Relaxed structures from a DFT study of these cases:
- an antiparallel bilayer of ZrSe2 in AbC AcB stacking; at +2% biaxial strain, sites lettered from the bottom, anions in capitals
- an antiparallel bilayer of ZrSe2 midway between AbC AcB and AbC BaC stacking; at +2% biaxial strain, sites lettered from the bottom, anions in capitals
- an antiparallel bilayer of ZrSe2 in AbC CbA stacking; at +2% biaxial strain, sites lettered from the bottom, anions in capitals
- an antiparallel bilayer of ZrSe2 sliding from AbC AcB to AbC BaC stacking; at +2% biaxial strain, sites lettered from the bottom, anions in capitals
- an antiparallel bilayer of ZrSe2 with its upper layer shifted 1/6 of the cell's long diagonal from AbC CbA stacking; at +2% biaxial strain, sites lettered from the bottom, anions in capitals
- an antiparallel bilayer of ZrSe2 with its upper layer shifted 5/12 of the cell's long diagonal from AbC CbA stacking; at +2% biaxial strain, sites lettered from the bottom, anions in capitals

They can include metastable forms, forms that only their symmetry keeps from distorting, and reference structures, such as a clean host or a free molecule. Many lattices were held, and may come from another functional.

A free-standing sheet (2 Se and 1 Zr atoms), relaxed in r2SCAN+rVV10:
3
Lattice="3.3491 -1.9336 0 3.3491 1.9336 0 0 0 18" pbc="T T F"
Se 0 0 7.466
Zr 2.233 0 9
Se 4.466 0 10.534

A free-standing sheet (4 Se and 2 Zr atoms), relaxed in r2SCAN+rVV10:
6
Lattice="3.3491 -1.9336 0 3.3491 1.9336 0 0 0 24" pbc="T T F"
Se 0 0 7.077
Zr 2.233 0 8.612
Se 4.466 0 10.145
Se 4.466 0 13.855
Zr 2.233 0 15.388
Se 0 0 16.923

A free-standing sheet (4 Se and 2 Zr atoms), relaxed in r2SCAN+rVV10 with the layers' lateral shift held:
6
Lattice="3.3491 -1.9336 0 3.3491 1.9336 0 0 0 24" pbc="T T F"
Se 0 0 7.2
Zr 2.237 0 8.735
Se 4.461 0 10.268
Se 5.587 0 13.732
Zr 3.344 0 15.265
Se 1.116 0 16.8

A free-standing sheet (4 Se and 2 Zr atoms), relaxed in r2SCAN+rVV10:
6
Lattice="3.3491 -1.9336 0 3.3491 1.9336 0 0 0 24" pbc="T T F"
Se 0 0 7.35
Zr 2.233 0 8.884
Se 4.466 0 10.418
Se 0 0 13.581
Zr 4.466 0 15.117
Se 2.233 0 16.65

A free-standing sheet (4 Se and 2 Zr atoms), relaxed in r2SCAN+rVV10 with the layers' lateral shift held:
6
Lattice="3.3491 -1.9336 0 3.3491 1.9336 0 0 0 24" pbc="T T F"
Se 6.697 0 7.323
Zr 2.232 0 8.857
Se 4.467 0 10.392
Se 0.556 0 13.608
Zr 5.026 0 15.143
Se 2.791 0 16.677

A free-standing sheet (4 Se and 2 Zr atoms), relaxed in r2SCAN+rVV10 with the layers' lateral shift held:
6
Lattice="3.3491 -1.9336 0 3.3491 1.9336 0 0 0 24" pbc="T T F"
Se 0 0 7.301
Zr 2.234 0 8.835
Se 4.465 0 10.37
Se 1.116 0 13.63
Zr 5.583 0 15.165
Se 3.349 0 16.699

A free-standing sheet (2 Se and 1 Zr atoms), relaxed in r2SCAN+rVV10:
3
Lattice="3.3257 -1.9336 0 3.3257 1.9336 0 0 0 18" pbc="T T F"
Se 6.648 0 7.46
Zr 2.217 0 9
Se 4.437 0 10.54

A free-standing sheet (2 Se and 1 Zr atoms), relaxed in r2SCAN+rVV10:
3
Lattice="3.3726 -1.9336 0 3.3726 1.9336 0 0 0 18" pbc="T T F"
Se 0.003 0 7.472
Zr 2.248 0 9
Se 4.494 0 10.528

A free-standing sheet (2 Se and 1 Zr atoms), relaxed in rev-vdW-DF2:
3
Lattice="3.3288 -1.9219 0 3.3288 1.9219 0 0 0 18" pbc="T T F"
Se 0 0 7.444
Zr 2.219 0 9
Se 4.438 0 10.556

A free-standing sheet (4 Se and 2 Zr atoms), relaxed in rev-vdW-DF2:
6
Lattice="3.3288 -1.9219 0 3.3288 1.9219 0 0 0 24" pbc="T T F"
Se 0 0 7.099
Zr 2.219 0 8.656
Se 4.438 0 10.211
Se 4.438 0 13.789
Zr 2.219 0 15.344
Se 0 0 16.901

A free-standing sheet (4 Se and 2 Zr atoms), relaxed in rev-vdW-DF2 with the layers' lateral shift held:
6
Lattice="3.3288 -1.9219 0 3.3288 1.9219 0 0 0 24" pbc="T T F"
Se 0 0 7.207
Zr 2.224 0 8.764
Se 4.434 0 10.32
Se 5.553 0 13.68
Zr 3.323 0 15.236
Se 1.11 0 16.793

A free-standing sheet (4 Se and 2 Zr atoms), relaxed in rev-vdW-DF2:
6
Lattice="3.3288 -1.9219 0 3.3288 1.9219 0 0 0 24" pbc="T T F"
Se 0 0 7.349
Zr 2.219 0 8.906
Se 4.438 0 10.464
Se 0 0 13.536
Zr 4.438 0 15.095
Se 2.219 0 16.65

A free-standing sheet (4 Se and 2 Zr atoms), relaxed in rev-vdW-DF2 with the layers' lateral shift held:
6
Lattice="3.3288 -1.9219 0 3.3288 1.9219 0 0 0 24" pbc="T T F"
Se 6.657 0 7.326
Zr 2.219 0 8.883
Se 4.439 0 10.44
Se 0.552 0 13.56
Zr 4.996 0 15.118
Se 2.774 0 16.674

A free-standing sheet (4 Se and 2 Zr atoms), relaxed in rev-vdW-DF2 with the layers' lateral shift held:
6
Lattice="3.3288 -1.9219 0 3.3288 1.9219 0 0 0 24" pbc="T T F"
Se -0.001 0 7.306
Zr 2.221 0 8.862
Se 4.438 0 10.42
Se 1.109 0 13.58
Zr 5.549 0 15.138
Se 3.328 0 16.694

A free-standing sheet (2 Se and 1 Zr atoms), relaxed in rev-vdW-DF2:
3
Lattice="3.3055 -1.9219 0 3.3055 1.9219 0 0 0 18" pbc="T T F"
Se 6.608 0 7.438
Zr 2.204 0 9
Se 4.411 0 10.562

A free-standing sheet (2 Se and 1 Zr atoms), relaxed in rev-vdW-DF2:
3
Lattice="3.3521 -1.9219 0 3.3521 1.9219 0 0 0 18" pbc="T T F"
Se 0.003 0 7.451
Zr 2.235 0 9
Se 4.466 0 10.549

A free-standing sheet (2 Se and 1 Zr atoms), relaxed in optB86b-vdW:
3
Lattice="3.3241 -1.9192 0 3.3241 1.9192 0 0 0 18" pbc="T T F"
Se 0 0 7.442
Zr 2.216 0 9
Se 4.432 0 10.558

A free-standing sheet (4 Se and 2 Zr atoms), relaxed in optB86b-vdW:
6
Lattice="3.3241 -1.9192 0 3.3241 1.9192 0 0 0 24" pbc="T T F"
Se 0 0 7.092
Zr 2.216 0 8.651
Se 4.432 0 10.208
Se 4.432 0 13.792
Zr 2.216 0 15.349
Se 0 0 16.908

A free-standing sheet (4 Se and 2 Zr atoms), relaxed in optB86b-vdW with the layers' lateral shift held:
6
Lattice="3.3241 -1.9192 0 3.3241 1.9192 0 0 0 24" pbc="T T F"
Se 0 0 7.201
Zr 2.22 0 8.76
Se 4.428 0 10.318
Se 5.546 0 13.681
Zr 3.318 0 15.24
Se 1.108 0 16.799

A free-standing sheet (4 Se and 2 Zr atoms), relaxed in optB86b-vdW:
6
Lattice="3.3241 -1.9192 0 3.3241 1.9192 0 0 0 24" pbc="T T F"
Se 0 0 7.343
Zr 2.216 0 8.901
Se 4.432 0 10.462
Se 0 0 13.538
Zr 4.432 0 15.099
Se 2.216 0 16.657

A free-standing sheet (4 Se and 2 Zr atoms), relaxed in optB86b-vdW with the layers' lateral shift held:
6
Lattice="3.3241 -1.9192 0 3.3241 1.9192 0 0 0 24" pbc="T T F"
Se 6.647 0 7.319
Zr 2.216 0 8.877
Se 4.433 0 10.437
Se 0.552 0 13.563
Zr 4.989 0 15.123
Se 2.77 0 16.681

A free-standing sheet (4 Se and 2 Zr atoms), relaxed in optB86b-vdW with the layers' lateral shift held:
6
Lattice="3.3241 -1.9192 0 3.3241 1.9192 0 0 0 24" pbc="T T F"
Se -0.001 0 7.299
Zr 2.217 0 8.858
Se 4.431 0 10.417
Se 1.107 0 13.583
Zr 5.542 0 15.142
Se 3.324 0 16.701

A free-standing sheet (2 Se and 1 Zr atoms), relaxed in optB86b-vdW:
3
Lattice="3.3008 -1.9192 0 3.3008 1.9192 0 0 0 18" pbc="T T F"
Se 6.598 0 7.436
Zr 2.201 0 9
Se 4.404 0 10.564

A free-standing sheet (2 Se and 1 Zr atoms), relaxed in optB86b-vdW:
3
Lattice="3.3474 -1.9192 0 3.3474 1.9192 0 0 0 18" pbc="T T F"
Se 0.003 0 7.448
Zr 2.232 0 9
Se 4.46 0 10.552

A free-standing sheet (2 Se and 1 Zr atoms), relaxed in LDA:
3
Lattice="3.2766 -1.8918 0 3.2766 1.8918 0 0 0 18" pbc="T T F"
Se 0 0 7.461
Zr 2.184 0 9
Se 4.369 0 10.539

A free-standing sheet (4 Se and 2 Zr atoms), relaxed in LDA:
6
Lattice="3.2766 -1.8918 0 3.2766 1.8918 0 0 0 24" pbc="T T F"
Se 0 0 7.203
Zr 2.184 0 8.744
Se 4.369 0 10.283
Se 4.369 0 13.717
Zr 2.184 0 15.256
Se 0 0 16.797

A free-standing sheet (4 Se and 2 Zr atoms), relaxed in LDA with the layers' lateral shift held:
6
Lattice="3.2766 -1.8918 0 3.2766 1.8918 0 0 0 24" pbc="T T F"
Se 6.553 0 7.306
Zr 2.187 0 8.846
Se 4.367 0 10.386
Se 5.464 0 13.613
Zr 3.272 0 15.155
Se 1.093 0 16.694

A free-standing sheet (4 Se and 2 Zr atoms), relaxed in LDA:
6
Lattice="3.2766 -1.8918 0 3.2766 1.8918 0 0 0 24" pbc="T T F"
Se 0 0 7.449
Zr 2.184 0 8.988
Se 4.369 0 10.533
Se 0 0 13.467
Zr 4.369 0 15.013
Se 2.184 0 16.55

A free-standing sheet (4 Se and 2 Zr atoms), relaxed in LDA with the layers' lateral shift held:
6
Lattice="3.2766 -1.8918 0 3.2766 1.8918 0 0 0 24" pbc="T T F"
Se 6.552 0 7.426
Zr 2.185 0 8.965
Se 4.369 0 10.51
Se 0.544 0 13.49
Zr 4.919 0 15.035
Se 2.729 0 16.573

A free-standing sheet (4 Se and 2 Zr atoms), relaxed in LDA with the layers' lateral shift held:
6
Lattice="3.2766 -1.8918 0 3.2766 1.8918 0 0 0 24" pbc="T T F"
Se 6.552 0 7.408
Zr 2.187 0 8.946
Se 4.367 0 10.491
Se 1.091 0 13.509
Zr 5.464 0 15.054
Se 3.275 0 16.592

A free-standing sheet (2 Se and 1 Zr atoms), relaxed in LDA:
3
Lattice="3.2537 -1.8918 0 3.2537 1.8918 0 0 0 18" pbc="T T F"
Se 6.504 0 7.454
Zr 2.169 0 9
Se 4.342 0 10.546

A free-standing sheet (2 Se and 1 Zr atoms), relaxed in LDA:
3
Lattice="3.2995 -1.8918 0 3.2995 1.8918 0 0 0 18" pbc="T T F"
Se 0.003 0 7.467
Zr 2.2 0 9
Se 4.396 0 10.533

A free-standing sheet (4 Se and 2 Zr atoms), relaxed in r2SCAN+rVV10 with the layers' lateral shift held:
6
Lattice="3.3491 -1.9336 0 3.3491 1.9336 0 0 0 24" pbc="T T F"
Se 3.349 1.931 7.264
Zr 2.234 -0.002 8.798
Se 4.465 0.004 10.331
Se 1.116 0.479 13.669
Zr 5.583 0.485 15.202
Se 3.349 0.486 16.736
